Relaxed point defects in SiAs3Hf2 (P-4m2)

Each is one defect in a periodic cell, named by the atoms that it adds and removes. Nearby atoms may have rearranged, and its site needn't be the most stable one. Unless it was free, the lattice is the bulk crystal's, which may come from another functional.

One interstitial H atom (As6HHf4Si2), relaxed in r2SCAN with the lattice free:
13
Lattice="-3.681 -3.6715 -0.0086 -3.681 3.6715 -0.0086 -0.0191 11.0146 -8.2043" pbc="T T T"
H -3.659 7.407 -6.945
Hf -3.636 5.523 -6.096
Hf -3.636 9.291 -6.096
As -5.48 7.407 -5.129
As -1.805 7.407 -5.124
As -3.598 1.913 -3.229
As -3.598 5.557 -3.229
Hf -5.48 3.735 -2.287
Hf -1.727 3.735 -2.279
Si -3.607 3.735 -0.303
As -5.457 -1.771 -0.104
Si -3.609 0.064 -0.096
As -5.457 1.899 -0.104
